Relaxed structures from a DFT study of Cu at the coincidence interface of Mo(110) with Ti-terminated TiN(111)

They can include metastable forms and reference structures, such as a clean host or a free molecule. Learned potentials proposed many of the starting structures, and made any amorphous part.

A periodic cell (CuMo83N39Ti52), relaxed in r2SCAN with the first 40 atoms held:
175
Lattice="7.2762 2.5725 0 -1.819 12.8626 0 1.4082 1.3979 23.1221" pbc="T T T"
N 3.259 3.461 18.85
N 6.189 3.461 18.849
N 0.016 13.747 18.849
N 1.681 6.017 18.855
N 4.643 6.024 18.851
N 7.595 6.029 18.851
N 3.031 8.578 18.867
N 5.992 8.583 18.862
N 7.358 11.148 18.868
N 1.496 11.155 18.86
N 4.421 11.15 18.865
N 2.935 13.741 18.851
N 5.852 13.734 18.855
Ti 1.846 2.611 20.042
Ti 4.768 2.605 20.049
Ti 3.209 5.189 20.025
Ti 6.176 5.189 20.032
Ti 1.546 7.737 20.031
Ti 4.521 7.745 20.024
Ti 7.502 7.755 20.022
Ti 2.92 10.304 20.05
Ti 5.861 10.306 20.041
Ti -0.001 10.304 20.053
Ti 1.472 12.885 20.053
Ti 4.369 12.88 20.054
Ti 5.852 15.462 20.052
Mo 3.229 3.897 22.427
Mo 5.931 3.897 22.409
Mo 2.426 6.517 22.389
Mo 5.132 6.501 22.402
Mo 7.82 6.482 22.423
Mo 1.534 9.121 22.399
Mo 4.26 9.118 22.399
Mo 6.982 9.105 22.392
Mo 0.562 11.66 22.371
Mo 3.323 11.675 22.378
Mo 6.073 11.687 22.39
Mo -0.437 14.193 22.389
Mo 2.311 14.204 22.375
Mo 5.072 14.217 22.37
Mo 0.951 1.241 1.496
Mo 0.049 3.821 1.529
Mo 2.77 3.819 1.52
Mo 5.497 3.817 1.51
Mo 1.89 6.393 1.513
Mo 4.607 6.394 1.523
Mo 0.976 8.971 1.476
Mo 3.71 8.969 1.487
Mo 6.44 8.964 1.497
Mo 0.047 11.539 1.472
Mo 2.78 11.544 1.468
Mo 5.517 11.544 1.472
Mo 1.86 14.105 1.489
Mo 4.591 14.107 1.476
Mo 1.868 2.533 3.732
Mo 4.594 2.53 3.72
Mo 0.958 5.106 3.735
Mo 3.689 5.104 3.734
Mo 6.417 5.102 3.73
Mo 0.052 7.679 3.716
Mo 2.777 7.678 3.724
Mo 5.507 7.679 3.733
Mo -0.856 10.249 3.704
Mo 1.876 10.248 3.709
Mo 4.602 10.252 3.707
Mo 0.956 12.822 3.71
Mo 3.69 12.822 3.706
Mo 5.501 15.396 3.718
Mo 0.954 8.957 5.948
Mo 3.688 8.96 5.948
Mo 0.048 11.537 5.944
Mo 2.773 11.534 5.941
Mo 4.599 14.11 5.948
Mo 0.959 1.249 5.964
Mo 0.044 3.82 5.968
Mo 2.778 3.819 5.965
Mo 5.5 3.829 5.977
Mo 1.862 6.389 5.958
Mo 4.592 6.393 5.971
Mo 6.409 8.964 5.954
Mo 5.511 11.527 5.952
Mo 1.873 14.11 5.955
Mo 1.865 10.247 8.143
Mo 4.576 10.244 8.149
Mo 1.872 2.532 8.197
Mo 4.607 2.535 8.191
Mo 0.925 5.084 8.174
Mo 3.641 5.117 8.22
Mo 6.411 5.102 8.211
Mo 0.053 7.643 8.209
Mo 2.747 7.678 8.192
Mo 5.479 7.675 8.195
Mo -0.854 10.249 8.152
Mo 0.967 12.831 8.172
Mo 3.7 12.826 8.161
Mo 5.517 15.402 8.182
Mo 1.011 1.277 10.409
Mo 2.783 3.807 10.393
Mo 5.541 3.846 10.41
Mo 4.525 6.343 10.394
Mo 7.326 6.431 10.411
Mo 3.549 8.875 10.399
Mo 6.292 8.924 10.389
Mo 0.848 8.963 10.406
Mo 5.451 11.527 10.383
Mo 0.099 11.581 10.361
Mo 2.784 11.554 10.354
Mo 1.947 14.137 10.396
Mo 4.673 14.145 10.379
Cu 1.768 6.316 10.469
Ti 1.815 2.606 12.717
Ti 4.708 2.594 12.724
Ti 3.279 5.177 12.704
Ti 6.191 5.175 12.723
Ti 1.711 7.752 12.729
Ti 4.685 7.752 12.743
Ti 0.048 10.293 12.747
Ti 1.425 12.873 12.733
Ti 4.364 12.868 12.745
Ti 5.789 15.452 12.727
Ti 0.332 5.186 12.751
Ti 3.037 10.298 12.753
Ti 6.019 10.314 12.762
N 3.261 1.738 13.927
N 1.779 4.326 13.916
N 4.7 4.324 13.916
N 7.619 4.319 13.923
N 0.236 6.907 13.907
N 3.19 6.907 13.896
N 6.129 6.901 13.914
N 1.583 9.455 13.916
N 4.549 9.469 13.915
N 0.013 12.02 13.93
N 2.949 12.02 13.926
N 5.901 12.03 13.93
N 4.361 14.596 13.929
Ti 3.225 3.466 15.12
Ti 6.153 3.457 15.124
Ti 1.71 6.049 15.118
Ti 4.641 6.044 15.119
Ti 7.575 6.04 15.127
Ti 0.147 8.601 15.133
Ti 3.093 8.61 15.129
Ti 6.046 8.617 15.131
Ti 1.518 11.17 15.129
Ti 4.468 11.171 15.137
Ti -0.017 13.745 15.121
Ti 2.913 13.74 15.123
Ti 5.852 13.74 15.127
N 1.796 2.598 16.383
N 4.721 2.598 16.385
N 3.2 5.172 16.377
N 6.138 5.171 16.38
N 1.634 7.739 16.387
N 4.585 7.742 16.385
N 7.536 7.743 16.381
N 0.07 10.311 16.396
N 3.011 10.311 16.395
N 5.959 10.314 16.396
N 1.48 12.883 16.392
N 4.41 12.884 16.396
N 5.828 15.459 16.39
Ti 1.749 4.311 17.646
Ti 4.694 4.315 17.648
Ti 3.122 6.873 17.64
Ti 6.075 6.879 17.643
Ti 1.565 9.438 17.646
Ti 4.503 9.438 17.646
Ti 7.449 9.441 17.643
Ti 7.634 4.315 17.653
Ti 0.048 12.021 17.651
Ti 2.976 12.015 17.651
Ti 5.906 12.014 17.65
Ti 1.471 14.602 17.654
Ti 4.398 14.599 17.653

A periodic cell (CuMo83N39Ti52), relaxed in r2SCAN with the first 40 atoms held:
175
Lattice="7.2762 2.5725 0 -1.819 12.8626 0 1.4082 1.3979 23.1221" pbc="T T T"
N 3.259 3.461 18.85
N 6.189 3.461 18.849
N 0.016 13.747 18.849
N 1.681 6.017 18.855
N 4.643 6.024 18.851
N 7.595 6.029 18.851
N 3.031 8.578 18.867
N 5.992 8.583 18.862
N 7.358 11.148 18.868
N 1.496 11.155 18.86
N 4.421 11.15 18.865
N 2.935 13.741 18.851
N 5.852 13.734 18.855
Ti 1.846 2.611 20.042
Ti 4.768 2.605 20.049
Ti 3.209 5.189 20.025
Ti 6.176 5.189 20.032
Ti 1.546 7.737 20.031
Ti 4.521 7.745 20.024
Ti 7.502 7.755 20.022
Ti 2.92 10.304 20.05
Ti 5.861 10.306 20.041
Ti -0.001 10.304 20.053
Ti 1.472 12.885 20.053
Ti 4.369 12.88 20.054
Ti 5.852 15.462 20.052
Mo 3.229 3.897 22.427
Mo 5.931 3.897 22.409
Mo 2.426 6.517 22.389
Mo 5.132 6.501 22.402
Mo 7.82 6.482 22.423
Mo 1.534 9.121 22.399
Mo 4.26 9.118 22.399
Mo 6.982 9.105 22.392
Mo 0.562 11.66 22.371
Mo 3.323 11.675 22.378
Mo 6.073 11.687 22.39
Mo -0.437 14.193 22.389
Mo 2.311 14.204 22.375
Mo 5.072 14.217 22.37
Mo 0.955 1.242 1.499
Mo 0.054 3.822 1.526
Mo 2.774 3.82 1.522
Mo 5.501 3.818 1.508
Mo 1.895 6.391 1.512
Mo 4.615 6.394 1.525
Mo 0.98 8.971 1.477
Mo 3.714 8.969 1.484
Mo 6.446 8.967 1.499
Mo 0.052 11.54 1.469
Mo 2.786 11.543 1.47
Mo 5.521 11.546 1.47
Mo 1.867 14.105 1.486
Mo 4.595 14.11 1.479
Mo 1.877 2.531 3.726
Mo 4.602 2.534 3.726
Mo 0.97 5.107 3.737
Mo 3.698 5.105 3.737
Mo 6.427 5.104 3.733
Mo 0.061 7.681 3.712
Mo 2.788 7.68 3.721
Mo 5.515 7.678 3.73
Mo -0.846 10.251 3.704
Mo 1.883 10.25 3.705
Mo 4.613 10.25 3.712
Mo 0.964 12.825 3.711
Mo 3.697 12.823 3.705
Mo 5.511 15.395 3.713
Mo 3.697 8.958 5.949
Mo 0.062 11.539 5.943
Mo 2.787 11.539 5.94
Mo 5.516 11.535 5.941
Mo 4.615 14.113 5.949
Mo 0.97 1.258 5.972
Mo 0.06 3.822 5.973
Mo 2.788 3.821 5.97
Mo 5.523 3.82 5.964
Mo 1.874 6.394 5.958
Mo 4.604 6.39 5.961
Mo 0.978 8.954 5.954
Mo 6.429 8.962 5.953
Mo 1.886 14.114 5.957
Mo 1.886 10.248 8.146
Mo 4.6 10.247 8.143
Mo -0.831 10.253 8.15
Mo 1.889 2.533 8.208
Mo 4.624 2.538 8.193
Mo 0.956 5.102 8.203
Mo 3.68 5.087 8.178
Mo 6.397 5.12 8.223
Mo 2.796 7.646 8.218
Mo 0.039 7.672 8.162
Mo 5.498 7.68 8.193
Mo 0.988 12.833 8.172
Mo 3.714 12.831 8.163
Mo 5.536 15.403 8.184
Mo 1.048 1.287 10.41
Mo 5.57 3.821 10.402
Mo 2.831 3.875 10.417
Mo 1.782 6.355 10.396
Mo 7.304 6.356 10.397
Mo 0.897 8.94 10.398
Mo 3.591 8.946 10.408
Mo 6.292 8.865 10.391
Mo 5.493 11.538 10.371
Mo 0.132 11.575 10.363
Mo 2.816 11.577 10.357
Mo 4.702 14.146 10.381
Mo 1.963 14.152 10.4
Cu 4.553 6.319 10.465
Ti 1.815 2.6 12.722
Ti 4.713 2.604 12.718
Ti 0.341 5.18 12.729
Ti 3.254 5.187 12.748
Ti 6.189 5.176 12.71
Ti 4.654 7.757 12.722
Ti 3.015 10.297 12.749
Ti 6.007 10.305 12.75
Ti 1.424 12.877 12.732
Ti 4.357 12.869 12.742
Ti 5.789 15.453 12.726
Ti 1.695 7.754 12.766
Ti 0.038 10.296 12.754
N 3.258 1.742 13.925
N 1.778 4.328 13.913
N 4.698 4.323 13.92
N 7.616 4.32 13.922
N 0.224 6.9 13.914
N 3.176 6.91 13.902
N 6.119 6.909 13.898
N 1.573 9.465 13.929
N 4.537 9.461 13.91
N 0.009 12.023 13.93
N 2.945 12.023 13.929
N 5.889 12.024 13.926
N 4.36 14.597 13.928
Ti 3.223 3.464 15.125
Ti 6.146 3.463 15.12
Ti 1.705 6.045 15.128
Ti 4.64 6.048 15.118
Ti 7.571 6.044 15.12
Ti 0.135 8.605 15.141
Ti 3.09 8.604 15.132
Ti 6.035 8.614 15.126
Ti 1.514 11.169 15.13
Ti 4.46 11.174 15.133
Ti -0.019 13.744 15.123
Ti 2.911 13.744 15.122
Ti 5.846 13.741 15.126
N 1.792 2.6 16.381
N 4.721 2.598 16.386
N 3.2 5.172 16.38
N 6.135 5.173 16.377
N 1.628 7.742 16.393
N 4.581 7.74 16.383
N 7.528 7.743 16.383
N 0.066 10.312 16.397
N 3.007 10.312 16.396
N 5.954 10.311 16.393
N 1.477 12.886 16.392
N 4.407 12.882 16.394
N 5.826 15.46 16.388
Ti 1.747 4.312 17.647
Ti 4.692 4.314 17.649
Ti 3.121 6.875 17.642
Ti 6.073 6.878 17.642
Ti 1.563 9.439 17.649
Ti 4.502 9.438 17.644
Ti 7.447 9.44 17.643
Ti 5.904 12.012 17.65
Ti 7.632 4.315 17.651
Ti 0.047 12.021 17.652
Ti 2.974 12.018 17.651
Ti 1.47 14.604 17.654
Ti 4.398 14.598 17.653

A periodic cell (CuMo83N39Ti52), relaxed in r2SCAN with the first 40 atoms held:
175
Lattice="7.2762 2.5725 0 -1.819 12.8626 0 1.4082 1.3979 23.1221" pbc="T T T"
N 3.259 3.461 18.85
N 6.189 3.461 18.849
N 0.016 13.747 18.849
N 1.681 6.017 18.855
N 4.643 6.024 18.851
N 7.595 6.029 18.851
N 3.031 8.578 18.867
N 5.992 8.583 18.862
N 7.358 11.148 18.868
N 1.496 11.155 18.86
N 4.421 11.15 18.865
N 2.935 13.741 18.851
N 5.852 13.734 18.855
Ti 1.846 2.611 20.042
Ti 4.768 2.605 20.049
Ti 3.209 5.189 20.025
Ti 6.176 5.189 20.032
Ti 1.546 7.737 20.031
Ti 4.521 7.745 20.024
Ti 7.502 7.755 20.022
Ti 2.92 10.304 20.05
Ti 5.861 10.306 20.041
Ti -0.001 10.304 20.053
Ti 1.472 12.885 20.053
Ti 4.369 12.88 20.054
Ti 5.852 15.462 20.052
Mo 3.229 3.897 22.427
Mo 5.931 3.897 22.409
Mo 2.426 6.517 22.389
Mo 5.132 6.501 22.402
Mo 7.82 6.482 22.423
Mo 1.534 9.121 22.399
Mo 4.26 9.118 22.399
Mo 6.982 9.105 22.392
Mo 0.562 11.66 22.371
Mo 3.323 11.675 22.378
Mo 6.073 11.687 22.39
Mo -0.437 14.193 22.389
Mo 2.311 14.204 22.375
Mo 5.072 14.217 22.37
Mo 0.944 1.241 1.5
Mo 0.045 3.82 1.528
Mo 2.766 3.818 1.522
Mo 5.492 3.815 1.507
Mo 1.882 6.392 1.511
Mo 4.603 6.393 1.526
Mo 0.972 8.971 1.479
Mo 3.704 8.966 1.485
Mo 6.436 8.966 1.499
Mo 0.041 11.539 1.469
Mo 2.776 11.542 1.469
Mo 5.512 11.544 1.471
Mo 1.856 14.102 1.486
Mo 4.587 14.106 1.478
Mo 1.86 2.529 3.726
Mo 4.585 2.531 3.724
Mo 0.95 5.105 3.733
Mo 3.678 5.102 3.731
Mo 6.408 5.104 3.736
Mo 0.042 7.677 3.719
Mo 2.77 7.678 3.727
Mo 5.495 7.679 3.73
Mo -0.863 10.247 3.707
Mo 1.864 10.25 3.704
Mo 4.592 10.25 3.712
Mo 0.95 12.821 3.711
Mo 3.68 12.82 3.705
Mo 5.493 15.393 3.716
Mo 0.944 8.959 5.943
Mo 3.668 8.963 5.949
Mo 0.032 11.533 5.944
Mo 5.486 11.528 5.947
Mo 4.586 14.106 5.95
Mo 0.949 1.246 5.961
Mo 0.034 3.817 5.964
Mo 2.756 3.827 5.978
Mo 5.49 3.82 5.968
Mo 1.85 6.392 5.966
Mo 4.577 6.391 5.964
Mo 6.397 8.959 5.953
Mo 2.769 11.527 5.953
Mo 1.858 14.107 5.953
Mo 1.84 10.245 8.142
Mo 1.857 2.53 8.195
Mo 4.589 2.533 8.191
Mo 0.886 5.115 8.215
Mo 3.655 5.101 8.21
Mo 6.395 5.099 8.198
Mo 0.002 7.675 8.184
Mo 2.729 7.675 8.184
Mo 5.451 7.653 8.168
Mo -0.87 10.247 8.151
Mo 4.592 10.213 8.199
Mo 0.952 12.828 8.171
Mo 3.677 12.823 8.161
Mo 5.497 15.4 8.182
Mo 0.998 1.261 10.406
Mo 2.756 3.831 10.408
Mo 5.508 3.836 10.412
Mo 1.756 6.335 10.393
Mo 4.552 6.416 10.404
Mo 7.277 6.364 10.383
Mo 0.812 8.886 10.404
Mo 3.529 8.927 10.385
Mo 2.744 11.544 10.362
Mo 0.077 11.564 10.355
Mo 5.402 11.555 10.392
Mo 1.922 14.139 10.395
Mo 4.645 14.15 10.378
Cu 6.266 8.893 10.467
Ti 1.81 2.596 12.723
Ti 4.706 2.593 12.725
Ti 0.359 5.174 12.7
Ti 3.283 5.178 12.725
Ti 6.191 5.179 12.718
Ti 6.034 10.317 12.738
Ti 1.43 12.87 12.734
Ti 4.37 12.867 12.742
Ti 5.787 15.449 12.728
Ti 1.741 7.752 12.76
Ti 4.673 7.755 12.756
Ti 0.066 10.294 12.753
Ti 3.057 10.303 12.756
N 3.26 1.736 13.927
N 1.78 4.329 13.91
N 4.702 4.323 13.92
N 7.62 4.315 13.924
N 0.251 6.904 13.895
N 3.196 6.901 13.915
N 6.131 6.902 13.912
N 1.594 9.465 13.921
N 4.563 9.475 13.912
N 0.017 12.018 13.928
N 2.958 12.024 13.929
N 5.909 12.022 13.922
N 4.364 14.593 13.931
Ti 3.229 3.461 15.125
Ti 6.153 3.458 15.123
Ti 1.706 6.044 15.118
Ti 4.647 6.043 15.128
Ti 7.577 6.042 15.12
Ti 0.15 8.603 15.133
Ti 3.108 8.615 15.134
Ti 6.051 8.62 15.119
Ti 1.526 11.167 15.132
Ti 4.478 11.171 15.132
Ti -0.015 13.741 15.122
Ti 2.918 13.74 15.124
Ti 5.856 13.74 15.126
N 1.795 2.598 16.382
N 4.723 2.597 16.387
N 3.203 5.17 16.38
N 6.142 5.17 16.381
N 1.639 7.741 16.388
N 4.591 7.742 16.383
N 7.536 7.743 16.377
N 0.073 10.311 16.395
N 3.016 10.313 16.398
N 5.965 10.311 16.39
N 1.482 12.885 16.393
N 4.413 12.883 16.395
N 5.831 15.457 16.39
Ti 1.75 4.312 17.645
Ti 3.124 6.874 17.641
Ti 6.077 6.879 17.641
Ti 1.565 9.438 17.648
Ti 4.506 9.437 17.644
Ti 7.45 9.44 17.641
Ti 5.908 12.013 17.649
Ti 4.696 4.313 17.651
Ti 7.634 4.314 17.653
Ti 0.051 12.02 17.652
Ti 2.977 12.017 17.651
Ti 1.471 14.604 17.654
Ti 4.399 14.598 17.652

A periodic cell (CuMo83N39Ti52), relaxed in r2SCAN with the first 40 atoms held:
175
Lattice="7.2762 2.5725 0 -1.819 12.8626 0 1.4082 1.3979 23.1221" pbc="T T T"
N 3.259 3.461 18.85
N 6.189 3.461 18.849
N 0.016 13.747 18.849
N 1.681 6.017 18.855
N 4.643 6.024 18.851
N 7.595 6.029 18.851
N 3.031 8.578 18.867
N 5.992 8.583 18.862
N 7.358 11.148 18.868
N 1.496 11.155 18.86
N 4.421 11.15 18.865
N 2.935 13.741 18.851
N 5.852 13.734 18.855
Ti 1.846 2.611 20.042
Ti 4.768 2.605 20.049
Ti 3.209 5.189 20.025
Ti 6.176 5.189 20.032
Ti 1.546 7.737 20.031
Ti 4.521 7.745 20.024
Ti 7.502 7.755 20.022
Ti 2.92 10.304 20.05
Ti 5.861 10.306 20.041
Ti -0.001 10.304 20.053
Ti 1.472 12.885 20.053
Ti 4.369 12.88 20.054
Ti 5.852 15.462 20.052
Mo 3.229 3.897 22.427
Mo 5.931 3.897 22.409
Mo 2.426 6.517 22.389
Mo 5.132 6.501 22.402
Mo 7.82 6.482 22.423
Mo 1.534 9.121 22.399
Mo 4.26 9.118 22.399
Mo 6.982 9.105 22.392
Mo 0.562 11.66 22.371
Mo 3.323 11.675 22.378
Mo 6.073 11.687 22.39
Mo -0.437 14.193 22.389
Mo 2.311 14.204 22.375
Mo 5.072 14.217 22.37
Mo 0.958 1.243 1.497
Mo 0.06 3.822 1.528
Mo 2.778 3.821 1.519
Mo 5.504 3.818 1.51
Mo 1.899 6.394 1.514
Mo 4.619 6.392 1.524
Mo 0.983 8.973 1.474
Mo 3.718 8.969 1.486
Mo 6.449 8.966 1.496
Mo 0.054 11.542 1.472
Mo 2.789 11.545 1.467
Mo 5.525 11.545 1.472
Mo 1.87 14.106 1.488
Mo 4.6 14.11 1.476
Mo 1.885 2.532 3.729
Mo 4.609 2.533 3.72
Mo 0.976 5.106 3.733
Mo 3.707 5.107 3.738
Mo 6.435 5.105 3.736
Mo 0.07 7.679 3.717
Mo 2.795 7.682 3.717
Mo 5.523 7.681 3.726
Mo -0.841 10.251 3.703
Mo 1.891 10.252 3.706
Mo 4.618 10.252 3.708
Mo 0.972 12.823 3.707
Mo 3.702 12.825 3.705
Mo 5.516 15.399 3.719
Mo 0.98 8.962 5.944
Mo 0.074 11.543 5.944
Mo 2.799 11.541 5.94
Mo 5.525 11.54 5.939
Mo 0.989 1.249 5.96
Mo 0.067 3.82 5.963
Mo 2.801 3.822 5.974
Mo 5.529 3.822 5.968
Mo 1.89 6.391 5.958
Mo 4.611 6.394 5.963
Mo 3.718 8.954 5.957
Mo 6.436 8.96 5.952
Mo 1.893 14.122 5.965
Mo 4.624 14.116 5.951
Mo 4.617 10.248 8.147
Mo 1.902 10.253 8.14
Mo 4.637 2.536 8.202
Mo 1.873 2.552 8.222
Mo 0.971 5.109 8.19
Mo 3.706 5.103 8.209
Mo 6.431 5.091 8.18
Mo 5.537 7.647 8.224
Mo 0.054 7.675 8.152
Mo 2.777 7.672 8.178
Mo -0.821 10.257 8.152
Mo 1.002 12.834 8.175
Mo 3.73 12.833 8.162
Mo 5.549 15.407 8.185
Mo 1.074 1.262 10.407
Mo 2.807 3.8 10.4
Mo 5.612 3.892 10.419
Mo 1.754 6.287 10.389
Mo 4.545 6.362 10.406
Mo 0.932 8.95 10.387
Mo 3.628 8.927 10.4
Mo 6.334 8.93 10.404
Mo 0.156 11.577 10.363
Mo 2.843 11.569 10.357
Mo 5.521 11.564 10.37
Mo 1.999 14.162 10.404
Mo 4.716 14.16 10.383
Cu 7.334 6.33 10.46
Ti 1.818 2.602 12.718
Ti 4.712 2.597 12.721
Ti 0.316 5.187 12.719
Ti 3.264 5.18 12.719
Ti 6.168 5.184 12.745
Ti 1.699 7.742 12.743
Ti 5.99 10.305 12.75
Ti 1.424 12.877 12.73
Ti 4.355 12.873 12.742
Ti 5.795 15.463 12.719
Ti 4.642 7.761 12.764
Ti 0.034 10.292 12.751
Ti 3.008 10.301 12.758
N 3.258 1.742 13.927
N 1.768 4.335 13.903
N 4.699 4.325 13.914
N 7.615 4.319 13.923
N 0.219 6.894 13.906
N 3.17 6.903 13.914
N 6.111 6.91 13.898
N 1.565 9.458 13.924
N 4.53 9.472 13.925
N 0.009 12.023 13.929
N 2.942 12.025 13.93
N 5.887 12.028 13.928
N 4.359 14.601 13.927
Ti 3.224 3.47 15.121
Ti 6.148 3.459 15.124
Ti 1.699 6.043 15.126
Ti 4.641 6.045 15.126
Ti 7.568 6.046 15.118
Ti 0.131 8.605 15.135
Ti 3.08 8.612 15.14
Ti 6.033 8.606 15.129
Ti 1.509 11.172 15.13
Ti 4.46 11.172 15.134
Ti -0.025 13.749 15.12
Ti 2.909 13.741 15.124
Ti 5.845 13.743 15.124
N 1.79 2.601 16.379
N 4.718 2.599 16.384
N 3.194 5.171 16.383
N 6.136 5.173 16.38
N 1.625 7.74 16.389
N 4.576 7.743 16.39
N 7.527 7.741 16.381
N 0.064 10.31 16.396
N 3.005 10.313 16.397
N 5.952 10.313 16.395
N 1.476 12.886 16.391
N 4.405 12.886 16.395
N 5.827 15.46 16.389
Ti 1.745 4.31 17.647
Ti 4.691 4.315 17.65
Ti 3.12 6.873 17.641
Ti 6.073 6.88 17.644
Ti 1.561 9.437 17.649
Ti 4.501 9.439 17.647
Ti 7.446 9.441 17.642
Ti 7.631 4.315 17.653
Ti 0.047 12.021 17.651
Ti 2.974 12.017 17.651
Ti 5.902 12.015 17.651
Ti 1.469 14.603 17.652
Ti 4.397 14.6 17.652

A periodic cell (CuMo83N39Ti52), relaxed in r2SCAN with the first 40 atoms held:
175
Lattice="7.2762 2.5725 0 -1.819 12.8626 0 1.4082 1.3979 23.1221" pbc="T T T"
N 3.259 3.461 18.85
N 6.189 3.461 18.849
N 0.016 13.747 18.849
N 1.681 6.017 18.855
N 4.643 6.024 18.851
N 7.595 6.029 18.851
N 3.031 8.578 18.867
N 5.992 8.583 18.862
N 7.358 11.148 18.868
N 1.496 11.155 18.86
N 4.421 11.15 18.865
N 2.935 13.741 18.851
N 5.852 13.734 18.855
Ti 1.846 2.611 20.042
Ti 4.768 2.605 20.049
Ti 3.209 5.189 20.025
Ti 6.176 5.189 20.032
Ti 1.546 7.737 20.031
Ti 4.521 7.745 20.024
Ti 7.502 7.755 20.022
Ti 2.92 10.304 20.05
Ti 5.861 10.306 20.041
Ti -0.001 10.304 20.053
Ti 1.472 12.885 20.053
Ti 4.369 12.88 20.054
Ti 5.852 15.462 20.052
Mo 3.229 3.897 22.427
Mo 5.931 3.897 22.409
Mo 2.426 6.517 22.389
Mo 5.132 6.501 22.402
Mo 7.82 6.482 22.423
Mo 1.534 9.121 22.399
Mo 4.26 9.118 22.399
Mo 6.982 9.105 22.392
Mo 0.562 11.66 22.371
Mo 3.323 11.675 22.378
Mo 6.073 11.687 22.39
Mo -0.437 14.193 22.389
Mo 2.311 14.204 22.375
Mo 5.072 14.217 22.37
Mo 0.959 1.244 1.501
Mo 0.061 3.825 1.526
Mo 2.782 3.822 1.522
Mo 5.506 3.821 1.507
Mo 1.901 6.397 1.511
Mo 4.62 6.399 1.527
Mo 0.984 8.977 1.478
Mo 3.718 8.975 1.484
Mo 6.45 8.972 1.498
Mo 0.058 11.544 1.47
Mo 2.79 11.549 1.47
Mo 5.524 11.552 1.471
Mo 1.871 14.109 1.488
Mo 4.601 14.113 1.478
Mo 1.889 2.539 3.728
Mo 4.615 2.537 3.728
Mo 0.976 5.115 3.732
Mo 3.709 5.112 3.733
Mo 6.44 5.109 3.735
Mo 0.069 7.687 3.712
Mo 2.793 7.69 3.724
Mo 5.522 7.689 3.725
Mo -0.84 10.259 3.709
Mo 1.891 10.261 3.709
Mo 4.619 10.26 3.711
Mo 0.975 12.83 3.714
Mo 3.707 12.831 3.71
Mo 5.523 15.403 3.716
Mo 0.98 8.98 5.943
Mo 2.803 11.552 5.944
Mo 5.533 11.55 5.94
Mo 0.995 1.247 5.978
Mo 0.071 3.829 5.962
Mo 2.8 3.829 5.968
Mo 5.533 3.827 5.97
Mo 1.893 6.405 5.956
Mo 4.619 6.404 5.961
Mo 3.714 8.982 5.952
Mo 6.433 8.985 5.963
Mo 0.078 11.548 5.957
Mo 1.896 14.12 5.958
Mo 4.628 14.121 5.953
Mo 3.752 12.864 8.147
Mo 1.899 2.541 8.196
Mo 4.638 2.546 8.197
Mo 0.97 5.113 8.187
Mo 3.707 5.111 8.196
Mo 6.442 5.111 8.197
Mo 0.066 7.69 8.151
Mo 2.788 7.692 8.168
Mo 5.518 7.69 8.177
Mo -0.813 10.265 8.172
Mo 1.906 10.258 8.167
Mo 4.59 10.297 8.193
Mo 1.045 12.82 8.215
Mo 5.556 15.411 8.2
Mo 1.031 1.254 10.41
Mo 2.778 3.82 10.408
Mo 5.551 3.828 10.414
Mo 1.831 6.368 10.383
Mo 4.569 6.36 10.388
Mo 7.305 6.377 10.399
Mo 3.686 8.944 10.396
Mo 0.996 9.015 10.392
Mo 6.397 8.959 10.388
Mo 0.162 11.591 10.379
Cu 2.88 11.64 10.404
Mo 5.583 11.568 10.373
Mo 4.683 14.113 10.397
Mo 1.961 14.165 10.383
Ti 1.805 2.596 12.725
Ti 4.701 2.587 12.718
Ti 0.341 5.176 12.733
Ti 3.272 5.175 12.728
Ti 6.183 5.172 12.727
Ti 4.664 7.748 12.741
Ti 3 10.288 12.714
Ti 1.405 12.876 12.696
Ti 5.784 15.455 12.73
Ti 1.696 7.742 12.754
Ti 0.022 10.294 12.758
Ti 5.988 10.304 12.759
Ti 4.37 12.872 12.751
N 3.253 1.732 13.92
N 1.774 4.326 13.916
N 4.696 4.319 13.921
N 7.612 4.313 13.927
N 0.219 6.899 13.916
N 3.174 6.904 13.909
N 6.117 6.904 13.912
N 1.571 9.464 13.916
N 4.52 9.47 13.911
N 0.006 12.022 13.929
N 2.935 12.022 13.884
N 5.888 12.025 13.94
N 4.358 14.59 13.929
Ti 3.223 3.461 15.126
Ti 6.145 3.453 15.125
Ti 1.7 6.044 15.132
Ti 4.635 6.043 15.129
Ti 7.57 6.038 15.128
Ti 0.134 8.605 15.136
Ti 3.082 8.611 15.131
Ti 6.031 8.615 15.132
Ti 1.518 11.172 15.114
Ti 4.45 11.171 15.122
Ti -0.02 13.743 15.121
Ti 2.906 13.733 15.113
Ti 5.846 13.738 15.133
N 1.791 2.597 16.382
N 4.718 2.595 16.385
N 3.196 5.167 16.381
N 6.135 5.169 16.38
N 1.627 7.741 16.389
N 4.579 7.742 16.384
N 7.526 7.742 16.381
N 0.067 10.311 16.395
N 3.003 10.312 16.392
N 5.951 10.313 16.39
N 1.476 12.882 16.39
N 4.403 12.882 16.392
N 5.826 15.457 16.39
Ti 1.748 4.31 17.646
Ti 3.122 6.874 17.64
Ti 6.074 6.879 17.644
Ti 1.561 9.438 17.648
Ti 4.501 9.438 17.643
Ti 7.448 9.44 17.644
Ti 2.974 12.016 17.648
Ti 5.901 12.01 17.649
Ti 4.692 4.314 17.651
Ti 7.631 4.314 17.654
Ti 0.048 12.02 17.65
Ti 1.47 14.602 17.651
Ti 4.396 14.597 17.653
